Relaxed structures from a DFT study of interstitial F at the (114)[1-10] symmetric tilt grain boundary in C11b WSi2

They can include metastable forms and reference structures, such as a clean host or a free molecule. Learned potentials proposed many of the starting structures, and made any amorphous part.

A slab (FSi96W48), relaxed in r2SCAN with the first 24 atoms held:
145
Lattice="6.8128 -5.9878 0 6.8128 5.9878 0 0 0 37.21" pbc="T T F"
Si 1.984 0.124 16.901
Si 6.526 0.124 16.901
Si 11.068 0.124 16.901
Si 6.538 -2.527 17.208
Si 4.267 3.461 17.208
Si 8.809 3.461 17.208
W 6.48 -5.102 17.763
W 4.209 0.886 17.763
W 8.751 0.886 17.763
Si 4.564 -1.54 18.155
Si 9.106 -1.54 18.155
Si 6.835 4.448 18.155
Si 7.688 -3.392 19.041
Si 5.416 2.596 19.041
Si 9.958 2.596 19.041
W 2.389 -0.975 19.374
W 6.931 -0.975 19.374
W 11.473 -0.975 19.374
Si 2.749 1.519 19.88
Si 7.291 1.519 19.88
Si 11.833 1.519 19.88
Si 4.812 -1.76 20.519
Si 9.355 -1.76 20.519
Si 7.083 4.228 20.519
Si 6.554 -5.511 6.496
Si 4.283 0.477 6.496
Si 8.825 0.477 6.496
W 2.011 0.802 7.521
W 6.553 0.802 7.521
W 11.095 0.802 7.521
Si 1.989 -1.669 7.926
Si 6.531 -1.669 7.926
Si 11.073 -1.669 7.926
Si 6.547 -4.017 8.267
Si 4.276 1.97 8.267
Si 8.818 1.97 8.267
W 4.269 -0.77 8.922
W 8.811 -0.77 8.922
W 6.54 5.218 8.922
Si 4.272 -3.313 9.293
Si 8.814 -3.313 9.293
Si 6.543 2.674 9.293
Si 1.999 0.069 9.886
Si 6.541 0.069 9.886
Si 11.083 0.069 9.886
W 6.542 -2.484 10.413
W 4.271 3.503 10.413
W 8.813 3.503 10.413
Si 6.541 -5.044 10.832
Si 4.27 0.944 10.832
Si 8.812 0.944 10.832
Si 4.27 -1.64 11.351
Si 8.812 -1.64 11.351
Si 6.541 4.347 11.351
W 8.813 -4.191 11.863
W 6.542 1.797 11.863
W 11.084 1.797 11.863
Si 1.999 -0.769 12.36
Si 6.541 -0.769 12.36
Si 11.083 -0.769 12.36
Si 6.542 -3.347 12.845
Si 4.271 2.641 12.845
Si 8.813 2.641 12.845
W 4.27 0.079 13.333
W 8.812 0.079 13.333
W 13.354 0.079 13.333
Si 4.269 -2.494 13.857
Si 8.811 -2.494 13.857
Si 6.54 3.494 13.857
Si 2.001 0.923 14.329
Si 6.542 0.923 14.329
Si 11.084 0.923 14.329
W 1.998 -1.629 14.84
W 6.54 -1.629 14.84
W 11.082 -1.629 14.84
Si 6.549 -4.224 15.323
Si 4.278 1.764 15.322
Si 8.82 1.764 15.323
Si 4.258 -0.766 15.773
Si 8.8 -0.766 15.773
Si 6.529 5.222 15.773
W 4.295 -3.345 16.298
W 8.837 -3.345 16.298
W 6.566 2.643 16.298
W 7.211 -5.22 20.923
W 4.94 0.768 20.921
W 9.482 0.768 20.921
Si 7.104 -2.66 21.409
Si 4.833 3.327 21.408
Si 9.375 3.327 21.408
Si 2.624 -0.078 21.881
Si 7.166 -0.078 21.881
Si 11.708 -0.078 21.881
W 4.872 -3.505 22.366
W 9.413 -3.505 22.366
W 7.142 2.483 22.364
Si 4.888 -0.915 22.922
Si 9.431 -0.915 22.922
Si 7.16 5.072 22.923
Si 7.148 -4.355 23.366
Si 4.877 1.632 23.365
Si 9.418 1.632 23.365
W 2.619 -1.789 23.859
W 7.162 -1.789 23.859
W 4.891 4.199 23.859
Si 2.612 0.769 24.374
Si 7.154 0.771 24.374
Si 11.696 0.769 24.374
Si 4.887 -2.641 24.849
Si 9.429 -2.64 24.849
Si 7.158 3.346 24.848
W 4.884 -0.068 25.347
W 9.43 -0.068 25.347
W 0.344 -0.067 25.353
Si 7.157 -3.503 25.863
Si 4.886 2.485 25.862
Si 9.428 2.485 25.862
Si 2.619 -0.915 26.387
Si 7.157 -0.899 26.391
Si 11.695 -0.914 26.387
W 2.62 1.642 26.8
W 11.698 1.642 26.8
W 7.159 1.652 26.793
Si 4.889 -1.795 27.321
Si 9.426 -1.794 27.321
Si 7.157 4.194 27.326
Si 7.158 -5.173 27.937
Si 4.911 0.814 27.936
Si 9.404 0.815 27.937
W 7.157 -2.629 28.283
W 4.888 3.352 28.294
W 9.426 3.352 28.295
Si 2.62 0.106 28.953
Si 7.16 0.067 29.006
Si 11.699 0.104 28.952
Si 4.875 -3.541 29.281
Si 9.434 -3.541 29.281
Si 7.155 2.424 29.281
W 4.922 -1.067 29.68
W 9.402 -1.067 29.68
W 7.162 4.917 29.687
Si 2.637 -1.413 30.704
Si 11.689 -1.414 30.703
Si 7.163 -1.597 30.787
F 7.161 -2.491 32.13

A slab (FSi96W48), relaxed in r2SCAN with the first 24 atoms held:
145
Lattice="6.8128 -5.9878 0 6.8128 5.9878 0 0 0 37.21" pbc="T T F"
Si 1.984 0.124 16.901
Si 6.526 0.124 16.901
Si 11.068 0.124 16.901
Si 6.538 -2.527 17.208
Si 4.267 3.461 17.208
Si 8.809 3.461 17.208
W 6.48 -5.102 17.763
W 4.209 0.886 17.763
W 8.751 0.886 17.763
Si 4.564 -1.54 18.155
Si 9.106 -1.54 18.155
Si 6.835 4.448 18.155
Si 7.688 -3.392 19.041
Si 5.416 2.596 19.041
Si 9.958 2.596 19.041
W 2.389 -0.975 19.374
W 6.931 -0.975 19.374
W 11.473 -0.975 19.374
Si 2.749 1.519 19.88
Si 7.291 1.519 19.88
Si 11.833 1.519 19.88
Si 4.812 -1.76 20.519
Si 9.355 -1.76 20.519
Si 7.083 4.228 20.519
Si 6.547 -5.475 6.504
F 6.537 -2.315 6.519
Si 4.29 0.498 6.489
Si 8.805 0.5 6.488
W 2.011 0.797 7.519
W 11.084 0.798 7.518
W 6.547 0.896 7.526
Si 1.947 -1.659 7.918
Si 11.116 -1.657 7.919
Si 6.537 -1.525 7.937
Si 4.262 2.001 8.25
Si 8.826 1.998 8.253
Si 6.544 -4.273 8.487
W 4.259 -0.749 8.918
W 8.819 -0.748 8.919
W 6.539 5.206 8.969
Si 4.258 -3.288 9.256
Si 8.824 -3.287 9.253
Si 6.541 2.665 9.331
Si 2.006 0.073 9.897
Si 6.54 0.116 9.897
Si 11.074 0.073 9.897
W 6.54 -2.485 10.326
W 4.266 3.509 10.418
W 8.815 3.509 10.418
Si 4.266 0.951 10.838
Si 8.814 0.951 10.838
Si 6.54 -5.065 10.881
Si 4.275 -1.641 11.339
Si 8.806 -1.641 11.339
Si 6.54 4.347 11.37
W 8.807 -4.186 11.861
W 6.541 1.8 11.872
W 11.088 1.803 11.862
Si 2.003 -0.771 12.368
Si 6.54 -0.767 12.352
Si 11.077 -0.771 12.368
Si 6.541 -3.349 12.837
Si 4.269 2.643 12.847
Si 8.813 2.642 12.848
W 4.273 0.079 13.329
W 8.807 0.078 13.329
W 13.353 0.08 13.343
Si 4.269 -2.494 13.855
Si 8.81 -2.494 13.855
Si 6.539 3.493 13.867
Si 2.002 0.927 14.328
Si 6.542 0.923 14.332
Si 11.081 0.926 14.328
W 1.999 -1.628 14.841
W 6.539 -1.627 14.83
W 11.08 -1.628 14.841
Si 6.548 -4.222 15.323
Si 4.277 1.764 15.324
Si 8.82 1.764 15.324
Si 4.258 -0.766 15.773
Si 8.798 -0.766 15.773
Si 6.528 5.222 15.778
W 4.295 -3.344 16.297
W 8.837 -3.344 16.297
W 6.566 2.642 16.299
W 7.211 -5.22 20.923
W 4.94 0.768 20.923
W 9.482 0.768 20.923
Si 7.104 -2.66 21.407
Si 4.833 3.327 21.407
Si 9.375 3.327 21.407
Si 2.624 -0.077 21.88
Si 7.166 -0.077 21.88
Si 11.708 -0.077 21.88
W 4.871 -3.505 22.367
W 9.413 -3.505 22.367
W 7.142 2.483 22.367
Si 4.889 -0.915 22.922
Si 9.43 -0.915 22.922
Si 7.16 5.073 22.922
Si 7.148 -4.354 23.365
Si 4.877 1.633 23.365
Si 9.419 1.633 23.365
W 2.62 -1.788 23.859
W 7.162 -1.788 23.859
W 4.891 4.2 23.859
Si 2.612 0.771 24.374
Si 7.154 0.771 24.374
Si 11.696 0.771 24.374
Si 4.887 -2.641 24.849
Si 9.429 -2.641 24.848
Si 7.158 3.347 24.849
W 0.344 -0.067 25.353
W 4.886 -0.067 25.353
W 9.428 -0.067 25.353
Si 7.157 -3.502 25.863
Si 4.886 2.486 25.863
Si 9.428 2.486 25.863
Si 2.615 -0.917 26.383
Si 7.157 -0.917 26.383
Si 11.699 -0.917 26.383
W 2.617 1.642 26.795
W 7.159 1.642 26.795
W 11.701 1.642 26.795
Si 4.887 -1.793 27.328
Si 9.429 -1.793 27.328
Si 7.158 4.195 27.328
Si 7.158 -5.173 27.926
Si 4.887 0.815 27.926
Si 9.429 0.815 27.926
W 7.158 -2.631 28.288
W 4.887 3.357 28.288
W 9.429 3.357 28.288
Si 2.617 0.111 28.947
Si 7.159 0.111 28.947
Si 11.701 0.111 28.947
Si 4.886 -3.528 29.289
Si 9.428 -3.528 29.289
Si 7.157 2.459 29.289
W 4.891 -1.058 29.692
W 9.433 -1.058 29.692
W 7.162 4.93 29.692
Si 2.62 -1.387 30.716
Si 7.162 -1.387 30.716
Si 11.704 -1.387 30.716

A slab (FSi96W48), relaxed in r2SCAN with the first 24 atoms held:
145
Lattice="6.8128 -5.9878 0 6.8128 5.9878 0 0 0 37.21" pbc="T T F"
Si 1.984 0.124 16.901
Si 6.526 0.124 16.901
Si 11.068 0.124 16.901
Si 6.538 -2.527 17.208
Si 4.267 3.461 17.208
Si 8.809 3.461 17.208
W 6.48 -5.102 17.763
W 4.209 0.886 17.763
W 8.751 0.886 17.763
Si 4.564 -1.54 18.155
Si 9.106 -1.54 18.155
Si 6.835 4.448 18.155
Si 7.688 -3.392 19.041
Si 5.416 2.596 19.041
Si 9.958 2.596 19.041
W 2.389 -0.975 19.374
W 6.931 -0.975 19.374
W 11.473 -0.975 19.374
Si 2.749 1.519 19.88
Si 7.291 1.519 19.88
Si 11.833 1.519 19.88
Si 4.812 -1.76 20.519
Si 9.355 -1.76 20.519
Si 7.083 4.228 20.519
Si 6.554 -5.511 6.496
Si 4.283 0.477 6.496
Si 8.825 0.477 6.496
W 2.011 0.802 7.521
W 6.553 0.802 7.521
W 11.095 0.802 7.521
Si 1.99 -1.669 7.926
Si 6.531 -1.67 7.926
Si 11.074 -1.669 7.926
Si 6.547 -4.018 8.267
Si 4.276 1.97 8.267
Si 8.818 1.97 8.267
W 4.269 -0.77 8.921
W 8.811 -0.77 8.921
W 6.54 5.218 8.921
Si 4.272 -3.313 9.293
Si 8.814 -3.313 9.293
Si 6.543 2.674 9.293
Si 1.999 0.069 9.886
Si 6.541 0.069 9.886
Si 11.083 0.069 9.886
W 6.542 -2.485 10.413
W 4.271 3.503 10.413
W 8.813 3.503 10.413
Si 6.542 -5.044 10.832
Si 4.271 0.944 10.832
Si 8.812 0.944 10.832
Si 4.271 -1.64 11.35
Si 8.813 -1.64 11.35
Si 6.542 4.347 11.35
W 8.813 -4.191 11.863
W 6.542 1.796 11.863
W 11.084 1.796 11.863
Si 2 -0.769 12.359
Si 6.542 -0.769 12.36
Si 11.084 -0.769 12.36
Si 6.542 -3.347 12.845
Si 4.271 2.641 12.845
Si 8.813 2.641 12.845
W 4.27 0.079 13.333
W 8.812 0.079 13.333
W 13.354 0.079 13.333
Si 4.269 -2.494 13.857
Si 8.811 -2.494 13.857
Si 6.54 3.494 13.857
Si 2.001 0.923 14.329
Si 6.543 0.923 14.329
Si 11.084 0.923 14.329
W 1.998 -1.629 14.84
W 6.54 -1.629 14.84
W 11.082 -1.629 14.84
Si 6.549 -4.224 15.322
Si 4.278 1.764 15.322
Si 8.82 1.764 15.323
Si 4.258 -0.766 15.773
Si 8.8 -0.766 15.773
Si 6.529 5.222 15.773
W 4.295 -3.345 16.298
W 8.837 -3.345 16.298
W 6.566 2.643 16.298
W 7.211 -5.22 20.924
W 4.94 0.768 20.922
W 9.482 0.768 20.922
Si 7.104 -2.66 21.408
Si 4.834 3.327 21.409
Si 9.375 3.327 21.409
Si 2.624 -0.078 21.88
Si 7.166 -0.077 21.882
Si 11.709 -0.078 21.88
W 4.872 -3.506 22.366
W 9.413 -3.505 22.366
W 7.143 2.483 22.367
Si 4.888 -0.916 22.922
Si 9.431 -0.916 22.922
Si 7.16 5.071 22.924
Si 7.148 -4.355 23.367
Si 4.878 1.632 23.364
Si 9.417 1.632 23.365
W 2.618 -1.788 23.859
W 7.162 -1.787 23.859
W 4.893 4.2 23.859
Si 2.613 0.769 24.373
Si 7.154 0.774 24.381
Si 11.695 0.77 24.374
Si 4.886 -2.642 24.847
Si 9.431 -2.642 24.847
Si 7.158 3.352 24.859
W 4.885 -0.07 25.35
W 0.344 -0.066 25.363
W 9.43 -0.07 25.35
Si 7.158 -3.499 25.864
Si 4.891 2.487 25.86
Si 9.425 2.487 25.861
Si 2.616 -0.915 26.387
Si 7.157 -0.913 26.387
Si 11.698 -0.915 26.388
W 2.622 1.642 26.788
W 7.159 1.64 26.796
W 11.697 1.641 26.789
Si 4.889 -1.804 27.318
Si 9.422 -1.803 27.32
Si 7.156 4.206 27.356
Si 7.16 -5.166 27.916
Si 4.905 0.808 27.922
Si 9.415 0.809 27.923
W 7.152 -2.637 28.296
W 4.898 3.355 28.283
W 9.41 3.357 28.283
Si 2.663 0.078 28.938
Si 11.666 0.081 28.941
Si 7.165 0.184 29.022
Si 4.835 -3.553 29.281
Si 9.443 -3.553 29.277
Si 7.145 2.495 29.323
W 4.931 -1.079 29.675
W 9.413 -1.077 29.676
W 7.17 5.033 29.798
Si 2.685 -1.482 30.686
Si 11.66 -1.482 30.686
Si 7.172 -1.404 30.719
F 7.17 -5.481 31.096
